Relaxed point defects in Sc3In2Cu5O10 (C2221)

Each is one defect in a periodic cell, named by the atoms that it adds and removes. Nearby atoms may have rearranged, and its site needn't be the most stable one. Unless it was free, the lattice is the bulk crystal's, which may come from another functional.

One interstitial O atom (Cu30In12O61Sc18, charge -2), loosely relaxed in r2SCAN:
121
Lattice="0 0 11.4432 -8.4624 -8.1329 0 8.4624 -8.1329 0" pbc="T T T"
Cu -1.048 -14.564 0.03
Cu -1.058 -11.462 0.032
Cu 4.69 -11.384 0.01
Cu 1.939 -9.606 0.016
Cu 4.619 -8.093 0.037
Cu -0.857 -8.019 0.023
Cu 1.78 -6.806 0.023
Cu 4.975 -4.876 0.013
Cu 1.718 -2.983 0.017
Cu -0.796 -1.7 0.023
O 2.807 -4.881 0.056
O 1.866 -13.014 1.791
O 4.741 -11.389 1.822
O -3.794 -9.729 1.832
O 1.88 -9.722 1.85
O -6.593 -8.167 1.824
O -0.958 -8.15 1.846
O -3.725 -6.503 1.804
O -0.961 -4.888 1.805
O -0.962 -1.607 1.846
O -0.918 -14.641 1.855
O -0.918 -11.382 1.856
O 4.667 -8.161 1.866
O 1.827 -6.69 1.874
O 4.871 -4.888 1.868
O 1.812 -3.074 1.86
Sc 2.81 -4.877 2.164
Sc 0.002 -13.017 2.834
Sc 0.007 -9.76 2.815
Sc 5.645 -9.751 2.828
Sc -8.459 -8.13 2.813
Sc -2.821 -8.143 2.81
Sc -2.811 -4.887 2.82
In 2.824 -11.374 2.862
Sc -5.639 -9.775 2.944
In -5.646 -6.522 2.855
In -2.829 -11.373 2.974
Sc 2.827 -8.116 2.978
In 0 -6.512 2.964
In 5.636 -6.522 2.992
In 0 -3.254 2.958
O 0.903 -14.637 3.896
O -4.779 -11.425 3.853
O 0.903 -11.394 3.876
O 3.813 -9.753 3.921
O -1.848 -9.688 3.91
O 0.933 -8.232 3.941
O 6.622 -8.205 3.923
O -4.654 -8.144 3.898
O -1.958 -6.506 3.897
O 3.699 -6.48 3.903
O -4.665 -4.886 3.898
O 1.029 -4.884 3.883
O -1.949 -3.267 3.883
O 0.936 -1.528 3.925
O -1.778 -13.013 3.956
Cu 0.904 -14.694 5.727
Cu -4.857 -11.589 5.692
Cu 0.932 -11.367 5.696
Cu 3.793 -9.771 5.74
Cu -1.852 -9.638 5.74
Cu 0.936 -8.207 5.742
Cu -4.597 -8.065 5.714
Cu -1.995 -6.604 5.72
Cu -4.683 -4.88 5.726
Cu 1.148 -4.903 5.745
Cu -1.955 -3.215 5.696
Cu 0.832 -1.498 5.724
Cu -1.792 -13.036 5.754
Cu 6.689 -8.2 5.752
Cu 3.649 -6.353 5.756
O -1.881 -13.017 7.547
O 0.968 -11.381 7.527
O -4.658 -8.082 7.534
O 0.942 -8.14 7.542
O -1.89 -6.563 7.54
O -4.741 -4.877 7.545
O -1.887 -3.236 7.517
O 0.856 -1.576 7.525
O 0.952 -14.683 7.556
O -4.721 -11.468 7.551
O 3.74 -9.768 7.556
O -1.912 -9.734 7.559
O 6.614 -8.103 7.572
O 3.744 -6.478 7.605
O 0.974 -4.883 7.589
Sc -2.844 -11.39 8.512
In -5.639 -9.758 8.481
Sc 2.827 -8.11 8.539
Sc 0.013 -6.495 8.51
Sc 5.618 -6.496 8.544
Sc 0.008 -3.263 8.499
In 0 -13.02 8.609
Sc 2.815 -11.373 8.574
In 0.002 -9.751 8.639
In 5.644 -9.737 8.633
Sc -2.815 -8.144 8.637
Sc -5.651 -6.512 8.564
In -2.819 -4.89 8.575
Sc 8.458 -8.132 8.653
In 2.813 -4.884 9.129
O -0.972 -14.672 9.636
O 1.934 -13.011 9.596
O -0.982 -11.381 9.634
O 4.666 -11.394 9.632
O -3.739 -9.778 9.605
O 1.946 -9.766 9.62
O -6.58 -8.095 9.595
O -0.963 -8.069 9.63
O 4.668 -8.078 9.639
O 1.762 -6.695 9.614
O -3.797 -6.537 9.61
O -0.895 -4.877 9.575
O 4.906 -4.867 9.609
O 1.753 -3.085 9.608
O -0.899 -1.65 9.628
Cu 1.926 -13.016 11.411
Cu -3.788 -9.766 11.441
Cu -6.614 -8.264 11.427
Cu -3.771 -6.53 11.429
Cu -0.922 -4.891 11.407

One interstitial O atom (Cu30In12O61Sc18, charge -1, atomic moments summing to 1 μB), loosely relaxed in r2SCAN:
121
Lattice="0 0 11.4432 -8.4624 -8.1329 0 8.4624 -8.1329 0" pbc="T T T"
Cu -0.999 -14.629 0.016
Cu -1.049 -11.449 0.028
Cu 4.685 -11.39 0.02
Cu -3.778 -9.753 0.012
Cu 1.957 -9.642 0.009
Cu -6.583 -8.203 0
Cu -0.925 -8.069 0.012
Cu 4.649 -8.134 0.01
Cu 1.853 -6.704 0.007
Cu -3.744 -6.556 0.005
O 2.692 -4.923 0.002
Cu 1.832 -3.096 0.017
Cu -0.854 -1.633 0.008
O -0.908 -14.639 1.84
O 1.863 -13.015 1.806
O -0.916 -11.386 1.85
O 4.742 -11.392 1.833
O -3.792 -9.727 1.846
O 1.886 -9.713 1.836
O -6.581 -8.169 1.833
O -0.954 -8.151 1.832
O 4.669 -8.165 1.844
O -3.718 -6.503 1.823
O -0.956 -4.883 1.812
O -0.953 -1.602 1.829
O 1.853 -6.661 1.858
O 4.814 -4.874 1.852
O 1.86 -3.113 1.862
Sc 2.815 -4.887 2.43
Sc 0.001 -13.014 2.844
Sc 0.007 -9.764 2.819
Sc 5.65 -9.753 2.827
Sc -8.453 -8.126 2.823
Sc -2.818 -8.139 2.828
Sc -2.812 -4.884 2.843
In 2.825 -11.377 2.867
Sc -5.635 -9.765 2.949
In -5.639 -6.517 2.87
In 0.001 -6.514 2.944
In 5.637 -6.517 2.938
In 0.007 -3.247 2.934
In -2.824 -11.375 2.954
Sc 2.831 -8.123 2.964
O 0.9 -14.638 3.898
O -1.797 -13.02 3.941
O -4.779 -11.442 3.866
O 0.906 -11.385 3.88
O -1.842 -9.691 3.91
O 3.815 -9.742 3.912
O 0.94 -8.221 3.922
O 6.616 -8.194 3.902
O -4.652 -8.15 3.91
O -1.942 -6.507 3.905
O 3.686 -6.446 3.884
O -4.662 -4.882 3.916
O 1.051 -4.884 3.886
O -1.935 -3.256 3.885
O 0.94 -1.539 3.916
Cu 0.902 -14.695 5.731
Cu -1.811 -13.031 5.747
Cu -4.81 -11.557 5.706
Cu 0.944 -11.372 5.703
Cu 3.787 -9.769 5.731
Cu -1.853 -9.645 5.74
Cu 0.939 -8.204 5.727
Cu 6.675 -8.183 5.731
Cu -4.598 -8.069 5.728
Cu -1.984 -6.605 5.728
Cu 3.645 -6.363 5.74
Cu -4.68 -4.884 5.746
Cu 1.146 -4.894 5.75
Cu -1.943 -3.209 5.701
Cu 0.846 -1.499 5.72
O -1.89 -13.011 7.544
O 0.966 -11.383 7.536
O 3.734 -9.78 7.547
O -4.664 -8.075 7.547
O 0.934 -8.137 7.531
O -1.89 -6.558 7.548
O -1.882 -3.242 7.523
O 0.86 -1.579 7.526
O 0.958 -14.681 7.561
O -4.721 -11.454 7.556
O -1.92 -9.737 7.561
O 6.608 -8.105 7.554
O 3.739 -6.482 7.586
O -4.742 -4.878 7.564
O 0.97 -4.881 7.59
Sc -2.842 -11.392 8.534
In -5.645 -9.743 8.498
Sc 2.82 -8.127 8.511
Sc 0.002 -6.506 8.512
Sc 5.627 -6.495 8.541
Sc 0.003 -3.25 8.511
In -0.009 -13.024 8.606
Sc 2.814 -11.379 8.582
In -0.002 -9.752 8.63
In 5.642 -9.74 8.618
Sc -2.822 -8.142 8.631
Sc 8.455 -8.127 8.631
Sc -5.649 -6.506 8.584
In -2.823 -4.891 8.592
In 2.802 -4.888 8.986
O -0.977 -14.68 9.63
O 1.92 -13.009 9.611
O -0.983 -11.381 9.635
O 4.665 -11.388 9.641
O -3.741 -9.773 9.617
O 1.942 -9.759 9.624
O -6.59 -8.091 9.615
O -0.964 -8.074 9.631
O 4.66 -8.081 9.617
O 1.772 -6.702 9.604
O -3.793 -6.542 9.629
O -0.888 -4.876 9.585
O 4.87 -4.875 9.597
O 1.769 -3.093 9.613
O -0.901 -1.642 9.625
Cu 1.889 -13.017 11.426
Cu -0.955 -4.886 11.414
Cu 4.858 -4.856 11.441

One interstitial Cu atom (Cu31In12O60Sc18, charge +1), loosely relaxed in r2SCAN:
121
Lattice="0 0 11.4432 -8.4624 -8.1329 0 8.4624 -8.1329 0" pbc="T T T"
Cu -0.917 -11.455 -0.001
Cu 4.732 -11.355 0.041
Cu -6.612 -8.134 0.03
Cu 4.739 -4.931 0.015
Cu 1.815 -3.215 0.02
Cu 6.518 -8.136 0.733
O -0.91 -14.651 1.812
O 1.84 -13.028 1.796
O -0.902 -11.401 1.819
O -3.79 -9.716 1.819
O 1.868 -9.712 1.801
O -0.973 -8.176 1.805
O 4.688 -8.17 1.809
O -3.717 -6.504 1.82
O 1.933 -6.514 1.8
O -0.964 -4.861 1.799
O 4.688 -4.906 1.838
O 1.905 -3.253 1.839
O -0.959 -1.592 1.822
O 4.756 -11.363 1.858
O -6.627 -8.172 1.854
In 2.817 -11.38 2.838
Sc -0.007 -9.758 2.834
In -0.004 -6.521 2.827
Sc -2.821 -4.892 2.85
Sc 2.812 -4.883 2.849
Sc 0.006 -12.999 2.867
In -2.821 -11.364 2.854
Sc -5.634 -9.763 2.858
Sc -2.824 -8.133 2.865
Sc 2.797 -8.13 2.866
In -5.636 -6.513 2.86
In 0.007 -3.26 2.903
Sc 5.624 -9.789 2.965
Sc -8.431 -8.132 2.95
In 5.62 -6.487 2.983
O 0.896 -14.624 3.905
O -1.835 -12.992 3.929
O -4.743 -11.397 3.878
O 0.902 -11.381 3.862
O -1.851 -9.716 3.886
O 3.763 -9.711 3.904
O -4.686 -8.174 3.893
O 0.953 -8.176 3.864
O 6.598 -8.164 3.93
O -1.919 -6.504 3.88
O 3.688 -6.514 3.912
O -4.672 -4.874 3.909
O 0.973 -4.91 3.909
O -1.914 -3.265 3.907
O 0.962 -1.597 3.915
Cu 0.924 -14.698 5.728
Cu -4.688 -11.386 5.7
Cu 0.955 -11.354 5.682
Cu -1.904 -9.7 5.713
Cu 3.726 -9.707 5.729
Cu -4.668 -8.132 5.719
Cu 0.971 -8.13 5.688
Cu -1.907 -6.565 5.706
Cu 3.713 -6.542 5.738
Cu -4.686 -4.878 5.741
Cu 0.962 -4.917 5.737
Cu -1.881 -3.244 5.723
Cu 0.919 -1.566 5.74
Cu -1.884 -12.995 5.753
Cu 6.633 -8.133 5.774
O 0.971 -14.699 7.547
O -4.67 -11.386 7.532
O 0.984 -11.363 7.509
O -1.924 -9.766 7.539
O 3.734 -9.772 7.547
O -4.685 -8.093 7.543
O 0.944 -8.092 7.513
O -1.858 -6.545 7.532
O -1.861 -3.245 7.541
O -1.938 -13.014 7.563
O 6.609 -8.096 7.603
O 3.798 -6.528 7.553
O -4.739 -4.877 7.562
O 0.92 -4.893 7.551
O 0.906 -1.61 7.557
In 0.01 -13.009 8.514
Sc 2.809 -8.133 8.51
Sc 0.013 -3.262 8.532
Sc -2.821 -11.38 8.588
Sc 2.826 -11.382 8.587
In 5.643 -9.753 8.62
In -5.636 -9.746 8.59
In 0 -9.744 8.578
Sc -8.447 -8.133 8.614
Sc -2.822 -8.132 8.561
Sc -5.636 -6.509 8.588
Sc -0.002 -6.511 8.574
Sc 5.64 -6.498 8.608
In -2.819 -4.893 8.587
In 2.83 -4.887 8.605
O -0.931 -14.634 9.608
O 1.909 -13.009 9.594
O -0.955 -11.393 9.619
O -3.71 -9.756 9.616
O 1.929 -9.745 9.598
O -6.596 -8.092 9.648
O -0.965 -8.092 9.606
O 4.632 -8.092 9.601
O -3.779 -6.552 9.615
O 1.862 -6.564 9.599
O -0.888 -4.873 9.594
O 4.749 -4.878 9.642
O 1.844 -3.247 9.638
O -0.866 -1.668 9.619
O 4.674 -11.386 9.66
Cu -0.765 -14.399 11.411
Cu 1.808 -13.055 11.409
Cu -3.727 -9.694 11.438
Cu 1.961 -9.637 11.418
Cu -1.002 -8.133 11.425
Cu 4.319 -8.118 11.407
Cu -3.719 -6.57 11.437
Cu 1.961 -6.629 11.418
Cu -0.915 -4.817 11.412
Cu -0.744 -1.866 11.433

One interstitial Sc atom (Cu30In12O60Sc19, charge +3), loosely relaxed in r2SCAN:
121
Lattice="0 0 11.4432 -8.4624 -8.1329 0 8.4624 -8.1329 0" pbc="T T T"
Cu -0.969 -14.635 0.009
Cu -0.963 -11.384 0.014
Cu 4.728 -11.327 0.039
Cu -3.722 -9.704 0.016
Cu 1.908 -9.702 0.017
Cu -0.994 -8.131 0.016
Cu 4.651 -8.135 0.045
Cu 1.901 -6.535 0.04
Cu -0.933 -4.901 0.036
Cu 4.711 -4.894 0.024
Sc 0.853 -1.775 0.196
O -6.739 -8.416 1.595
O 1.78 -3.122 1.634
O -0.78 -1.639 1.633
O -0.929 -14.685 1.831
O 1.847 -13.052 1.778
O -0.928 -11.416 1.832
O -3.821 -9.752 1.84
O 1.857 -9.725 1.841
O -0.983 -8.183 1.839
O -3.726 -6.513 1.809
O 4.645 -4.898 1.839
O 4.745 -11.405 1.852
O 4.666 -8.185 1.864
O 1.898 -6.524 1.859
O -0.973 -4.893 1.861
Sc -0.02 -13.032 2.838
In -5.643 -6.52 2.828
In -2.84 -11.394 2.892
In 2.8 -11.395 2.865
Sc -5.647 -9.788 2.906
Sc -0.023 -9.785 2.858
Sc 5.596 -9.79 2.907
Sc -2.834 -8.157 2.855
Sc 2.787 -8.162 2.913
Sc 8.44 -8.145 2.898
In -0.026 -6.545 2.912
In 5.632 -6.544 2.906
Sc -2.83 -4.907 2.911
Sc 2.81 -4.94 2.917
In -0.025 -3.285 2.969
O 0.927 -14.7 3.842
O -4.756 -8.169 3.848
O -1.857 -13.044 3.917
O -4.816 -11.414 3.907
O 0.883 -11.425 3.865
O -1.887 -9.731 3.894
O 3.791 -9.74 3.921
O 0.941 -8.203 3.928
O 6.616 -8.246 3.904
O -1.96 -6.536 3.925
O 3.695 -6.512 3.927
O -4.689 -4.891 3.909
O 0.983 -4.889 3.949
O -1.938 -3.235 3.934
O 0.946 -1.601 3.914
Cu 0.959 -14.741 5.686
Cu -1.867 -13.018 5.742
Cu 0.934 -11.374 5.686
Cu -1.897 -9.701 5.719
Cu -4.719 -8.08 5.688
Cu -4.688 -4.883 5.738
Cu -4.844 -11.426 5.758
Cu 3.779 -9.733 5.758
Cu 6.644 -8.262 5.759
Cu 0.979 -8.132 5.758
Cu -1.914 -6.555 5.755
Cu 3.69 -6.506 5.762
Cu 1.035 -4.814 5.793
Cu -1.86 -3.122 5.773
Cu 0.914 -1.578 5.761
O 0.967 -14.678 7.523
O 0.978 -11.355 7.517
O -1.916 -9.74 7.543
O -4.66 -8.074 7.521
O -1.925 -12.998 7.556
O -4.728 -11.385 7.601
O 3.745 -9.735 7.58
O 0.972 -8.051 7.58
O 6.637 -8.137 7.604
O -1.83 -6.496 7.575
O 3.796 -6.531 7.584
O -4.698 -4.834 7.555
O 0.963 -4.793 7.641
O -1.797 -3.161 7.622
O 0.914 -1.611 7.602
Sc -5.614 -6.47 8.514
Sc 0.034 -16.224 8.601
In 0.009 -12.999 8.563
Sc -2.801 -11.351 8.578
Sc 2.817 -11.36 8.565
In -5.614 -9.707 8.601
In 0.009 -9.727 8.601
In 5.639 -9.719 8.649
Sc -2.797 -8.111 8.569
Sc 2.825 -8.128 8.583
Sc 0.004 -6.484 8.612
Sc 5.665 -6.49 8.571
In -2.798 -4.857 8.61
Sc 0.035 -3.211 8.649
In 2.852 -4.889 8.659
O -0.947 -14.654 9.629
O 1.934 -13.007 9.583
O -0.965 -11.37 9.634
O -3.698 -9.73 9.631
O 1.938 -9.746 9.638
O -6.574 -8.053 9.647
O -0.954 -8.066 9.635
O -3.78 -6.533 9.609
O 4.676 -11.367 9.667
O 4.685 -8.053 9.667
O 1.868 -6.539 9.663
O 4.782 -4.865 9.653
O -0.88 -4.843 9.662
O -0.636 -1.575 9.94
O 1.753 -2.981 9.971
Cu 1.914 -13.093 11.398
Cu 6.567 -9.671 11.426
Cu -6.183 -7.571 11.424
Cu -3.772 -6.568 11.428
Cu 2.391 -4.098 11.441

One interstitial Sc atom (Cu30In12O60Sc19, charge +2, atomic moments summing to 0.8 μB), loosely relaxed in r2SCAN:
121
Lattice="0 0 11.4432 -8.4624 -8.1329 0 8.4624 -8.1329 0" pbc="T T T"
Cu -0.949 -14.669 0.005
Cu 4.729 -11.331 0.037
Cu -3.705 -9.73 0.017
Cu 6.557 -9.621 0.014
Cu -0.987 -8.128 0.009
Cu 4.632 -8.123 0.041
Cu -0.891 -4.929 0.045
Cu 4.732 -4.851 0.039
Cu 1.891 -6.562 0.051
Sc 0.8 -1.751 0.236
O -6.752 -8.389 1.616
O 1.759 -3.13 1.63
O -0.841 -1.635 1.689
O -0.935 -14.7 1.83
O 1.848 -13.051 1.771
O -0.941 -11.415 1.812
O -3.834 -9.758 1.842
O 1.859 -9.727 1.822
O -0.991 -8.175 1.834
O -3.744 -6.52 1.796
O 4.741 -11.41 1.85
O 4.655 -8.185 1.864
O 1.875 -6.549 1.889
O -0.966 -4.903 1.875
O 4.66 -4.895 1.874
Sc -0.025 -13.029 2.804
Sc -0.028 -9.789 2.823
Sc -2.841 -8.161 2.836
In -5.654 -6.524 2.829
In -2.852 -11.397 2.909
In 2.796 -11.392 2.862
Sc -5.657 -9.796 2.905
Sc 5.603 -9.794 2.893
Sc 2.786 -8.159 2.924
Sc 8.424 -8.138 2.931
In -0.027 -6.548 2.944
In 5.614 -6.542 2.913
Sc -2.836 -4.911 2.895
Sc 2.789 -4.933 2.852
In -0.025 -3.3 2.999
O 0.915 -14.685 3.843
O -4.761 -8.174 3.845
O -1.842 -13.045 3.899
O -4.841 -11.415 3.913
O 0.872 -11.425 3.853
O -1.89 -9.733 3.877
O 3.79 -9.748 3.919
O 0.924 -8.232 3.911
O 6.594 -8.239 3.911
O -1.977 -6.542 3.923
O 3.678 -6.496 3.935
O -4.694 -4.896 3.893
O -1.95 -3.248 3.94
O 0.938 -1.601 3.92
O 0.993 -4.891 3.999
Cu 0.927 -14.696 5.684
Cu -1.845 -13.018 5.711
Cu 0.925 -11.379 5.68
Cu -1.894 -9.701 5.702
Cu 0.937 -8.191 5.729
Cu -4.708 -8.094 5.686
Cu -4.675 -4.876 5.716
Cu -4.88 -11.46 5.777
Cu 3.81 -9.769 5.751
Cu 6.641 -8.257 5.758
Cu -1.934 -6.57 5.755
Cu 3.684 -6.419 5.779
Cu -1.865 -3.126 5.778
Cu 0.91 -1.581 5.766
Cu 1.105 -4.812 5.863
O 0.972 -14.658 7.512
O -1.883 -12.995 7.517
O 0.996 -11.359 7.509
O -1.905 -9.736 7.527
O -4.654 -8.087 7.515
O 0.965 -8.078 7.536
O -4.672 -4.826 7.531
O -4.751 -11.417 7.637
O 3.786 -9.754 7.569
O 6.655 -8.13 7.591
O -1.825 -6.501 7.571
O 3.791 -6.489 7.612
O -1.774 -3.163 7.625
O 0.919 -1.606 7.603
O 1.016 -4.785 7.719
Sc -2.802 -11.368 8.543
Sc 2.836 -8.135 8.536
Sc -5.597 -6.462 8.481
Sc 5.687 -6.481 8.548
Sc 0.045 -16.214 8.593
In 0.021 -12.99 8.575
Sc 2.839 -11.357 8.555
In -5.611 -9.71 8.623
In 0.02 -9.725 8.595
Sc -2.79 -8.117 8.569
Sc 0.034 -6.491 8.598
In -2.775 -4.857 8.608
In 5.674 -9.709 8.665
Sc 0.054 -3.207 8.672
In 2.892 -4.93 8.905
O -0.917 -14.658 9.626
O 1.959 -13.002 9.576
O -0.949 -11.356 9.615
O 1.956 -9.764 9.613
O -3.684 -9.736 9.63
O -0.958 -8.072 9.629
O -6.555 -7.985 9.615
O -3.775 -6.527 9.591
O 4.695 -11.37 9.664
O 4.689 -8.047 9.659
O 1.811 -6.731 9.667
O -0.865 -4.851 9.669
O 4.984 -4.879 9.661
O -0.744 -1.534 9.906
O 1.627 -2.727 10.078
Cu 2.339 -4.105 11.33
Cu 1.926 -13.082 11.392
Cu -0.967 -11.382 11.436
Cu 1.912 -9.704 11.435
Cu -6.265 -7.58 11.409
Cu -3.807 -6.573 11.409

One interstitial In atom (Cu30In13O60Sc18, charge +3), loosely relaxed in r2SCAN:
121
Lattice="0 0 11.4432 -8.4624 -8.1329 0 8.4624 -8.1329 0" pbc="T T T"
Cu 4.746 -11.335 0.034
Cu -6.63 -8.134 0.043
Cu 4.742 -4.94 0.031
Cu 1.793 -3.199 0.037
Cu -0.667 -2.089 0.005
In 6.601 -8.092 0.33
O -0.948 -14.709 1.806
O 1.827 -13.038 1.791
O -0.9 -11.416 1.809
O -3.795 -9.712 1.816
O 1.885 -9.707 1.785
O -0.967 -8.173 1.782
O 4.768 -8.164 1.793
O -3.718 -6.501 1.806
O 1.95 -6.511 1.794
O 4.687 -4.915 1.847
O -0.956 -4.833 1.794
O 1.888 -3.243 1.849
O -0.987 -1.53 1.809
O 4.771 -11.341 1.852
O -6.654 -8.173 1.867
In -2.825 -11.361 2.846
In 2.818 -11.38 2.818
Sc -0.007 -9.752 2.818
In -0.005 -6.519 2.809
Sc -2.826 -4.9 2.84
Sc 0.012 -12.987 2.901
Sc -5.624 -9.757 2.865
Sc -2.821 -8.128 2.856
Sc 2.786 -8.125 2.878
In -5.63 -6.514 2.855
Sc 2.81 -4.873 2.867
In 0.013 -3.266 2.934
Sc 5.614 -9.807 3.033
Sc -8.405 -8.131 3.047
In 5.607 -6.471 3.038
O 0.959 -8.179 3.849
O 0.898 -14.609 3.927
O -1.828 -12.985 3.936
O -4.743 -11.394 3.887
O 0.905 -11.375 3.855
O -1.843 -9.716 3.864
O 3.755 -9.701 3.897
O -4.684 -8.169 3.89
O 6.595 -8.162 3.931
O -1.914 -6.498 3.857
O 3.674 -6.52 3.927
O -4.673 -4.863 3.895
O 0.975 -4.926 3.918
O -1.902 -3.268 3.916
O 0.96 -1.612 3.94
Cu -4.689 -11.388 5.715
Cu 0.945 -11.356 5.68
Cu -1.9 -9.711 5.692
Cu 3.721 -9.709 5.722
Cu -4.667 -8.133 5.718
Cu 0.983 -8.131 5.676
Cu -1.902 -6.56 5.682
Cu -4.689 -4.878 5.731
Cu -1.864 -3.256 5.735
Cu 0.911 -14.697 5.753
Cu -1.878 -12.992 5.761
Cu 6.634 -8.132 5.767
Cu 3.678 -6.532 5.76
Cu 0.967 -4.934 5.75
Cu 0.915 -1.574 5.769
O 0.983 -11.37 7.508
O -1.928 -9.779 7.52
O 3.725 -9.767 7.54
O -4.702 -8.097 7.545
O 0.956 -8.093 7.505
O -1.858 -6.543 7.514
O -1.849 -3.255 7.549
O 0.954 -14.699 7.571
O -1.93 -13.02 7.573
O -4.677 -11.395 7.55
O 6.607 -8.102 7.596
O 3.788 -6.536 7.573
O -4.744 -4.881 7.556
O 0.923 -4.886 7.566
O 0.901 -1.619 7.585
In 0.009 -13.009 8.519
Sc -2.821 -8.138 8.535
Sc 2.795 -8.142 8.51
Sc 0.014 -3.276 8.54
Sc -2.828 -11.37 8.592
Sc 2.822 -11.393 8.574
In 5.63 -9.77 8.565
In -5.63 -9.747 8.615
In -0.008 -9.749 8.558
Sc -8.44 -8.14 8.58
Sc -5.629 -6.512 8.594
Sc -0.009 -6.515 8.554
Sc 5.627 -6.489 8.553
In -2.824 -4.903 8.588
In 2.826 -4.885 8.632
O 1.9 -13.013 9.605
O -0.953 -11.403 9.624
O -3.701 -9.752 9.618
O 1.926 -9.751 9.596
O -0.963 -8.096 9.583
O 4.663 -8.1 9.636
O -3.778 -6.563 9.607
O 1.86 -6.573 9.609
O -0.892 -4.879 9.602
O -0.963 -14.669 9.669
O 4.676 -11.38 9.656
O -6.615 -8.09 9.66
O 4.758 -4.894 9.656
O 1.836 -3.241 9.664
O -0.895 -1.651 9.659
Cu -0.654 -14.108 11.432
Cu 1.798 -13.065 11.414
Cu -0.907 -11.454 11.439
Cu -3.705 -9.664 11.437
Cu 1.958 -9.643 11.408
Cu -1 -8.135 11.401
Cu 4.161 -8.125 11.42
Cu -3.712 -6.593 11.426
Cu 1.959 -6.627 11.42
Cu -0.907 -4.806 11.413

One interstitial In atom (Cu30In13O60Sc18, charge +1), loosely relaxed in r2SCAN:
121
Lattice="0 0 11.4432 -8.4624 -8.1329 0 8.4624 -8.1329 0" pbc="T T T"
Cu -1.005 -14.66 0.012
In -4.731 -11.381 0.023
Cu -0.951 -11.378 0.012
Cu 4.68 -11.381 0.023
Cu 1.91 -9.715 0.002
Cu -6.615 -8.128 0.015
Cu 4.709 -8.064 0.014
Cu -3.715 -6.571 0.001
Cu 1.918 -6.563 0.014
Cu 1.178 -3.23 0.031
Cu -0.879 -1.658 0.012
O -0.915 -14.648 1.833
O 1.852 -13.014 1.803
O -0.906 -11.39 1.826
O 4.734 -11.389 1.836
O -3.768 -9.669 1.835
O 1.859 -9.719 1.822
O -6.597 -8.185 1.833
O -0.97 -8.172 1.814
O 4.688 -8.164 1.836
O -3.715 -6.508 1.823
O 1.931 -6.498 1.831
O -0.965 -4.868 1.811
O 4.701 -4.948 1.835
O -0.959 -1.6 1.831
O 1.857 -3.255 1.855
In -0.003 -6.524 2.842
Sc 0.003 -13.019 2.854
In -2.804 -11.378 2.874
In 2.819 -11.378 2.873
Sc 0.002 -9.762 2.857
Sc 5.635 -9.764 2.855
Sc -5.655 -9.744 2.919
Sc -2.814 -8.12 2.908
Sc 2.817 -8.142 2.861
In -5.645 -6.515 2.858
Sc -2.827 -4.882 2.859
Sc 2.805 -4.904 2.917
In -0.018 -3.243 2.948
Sc -0.001 0 2.854
In 5.645 -6.539 2.955
O 0.892 -14.641 3.894
O -1.833 -13.01 3.922
O -4.734 -11.394 3.881
O 0.895 -11.391 3.878
O -1.848 -9.718 3.892
O 3.783 -9.716 3.897
O -4.688 -8.162 3.913
O 0.956 -8.178 3.891
O 6.619 -8.204 3.912
O -1.914 -6.49 3.896
O 3.69 -6.523 3.928
O -4.673 -4.888 3.916
O 0.959 -4.912 3.932
O -1.951 -3.257 3.896
O 0.958 -1.563 3.926
Cu 0.906 -14.696 5.726
Cu -1.828 -13.004 5.739
Cu -4.69 -11.387 5.709
Cu 0.931 -11.386 5.697
Cu -1.882 -9.716 5.709
Cu 3.734 -9.71 5.725
Cu 6.673 -8.184 5.735
Cu -4.679 -8.114 5.731
Cu 0.991 -8.139 5.721
Cu 3.665 -6.589 5.749
Cu -1.888 -6.54 5.718
Cu -4.689 -4.892 5.745
Cu -1.958 -3.239 5.71
Cu 0.901 -1.515 5.747
Cu 0.945 -4.954 5.753
O -1.896 -13.008 7.548
O -4.681 -11.385 7.546
O 0.965 -11.385 7.525
O -1.904 -9.761 7.527
O -4.69 -8.081 7.548
O -1.843 -6.525 7.539
O -1.885 -3.245 7.529
O 0.959 -14.685 7.556
O 3.719 -9.752 7.551
O 0.965 -8.091 7.55
O 6.621 -8.116 7.554
O 3.771 -6.557 7.562
O -4.74 -4.881 7.563
O 0.903 -4.895 7.564
O 0.892 -1.605 7.56
Sc -2.801 -11.383 8.53
Sc -2.813 -8.118 8.522
Sc 5.651 -6.519 8.527
Sc -0.02 -3.251 8.52
Sc 0 -16.26 8.604
In 0.006 -13.023 8.596
Sc 2.817 -11.38 8.565
In -5.647 -9.734 8.578
In 0.007 -9.748 8.586
In 5.635 -9.747 8.603
Sc 2.819 -8.139 8.591
Sc -5.645 -6.499 8.584
Sc 0.003 -6.509 8.588
In -2.824 -4.887 8.595
In 2.818 -4.901 8.591
O -0.973 -14.678 9.632
O 1.923 -13.003 9.609
O -0.982 -11.379 9.632
O 4.66 -11.383 9.644
O 1.925 -9.762 9.623
O -3.675 -9.712 9.6
O -6.599 -8.088 9.638
O -0.967 -8.092 9.614
O 4.689 -8.081 9.631
O -3.776 -6.552 9.621
O 1.859 -6.55 9.637
O -0.9 -4.87 9.612
O 4.79 -4.922 9.602
O 1.782 -3.246 9.624
O -0.897 -1.638 9.63
Cu 1.884 -12.987 11.423
Cu -3.428 -9.17 11.438
Cu -1.013 -8.14 11.435
Cu 5.057 -5.45 11.437
Cu -0.905 -4.817 11.429
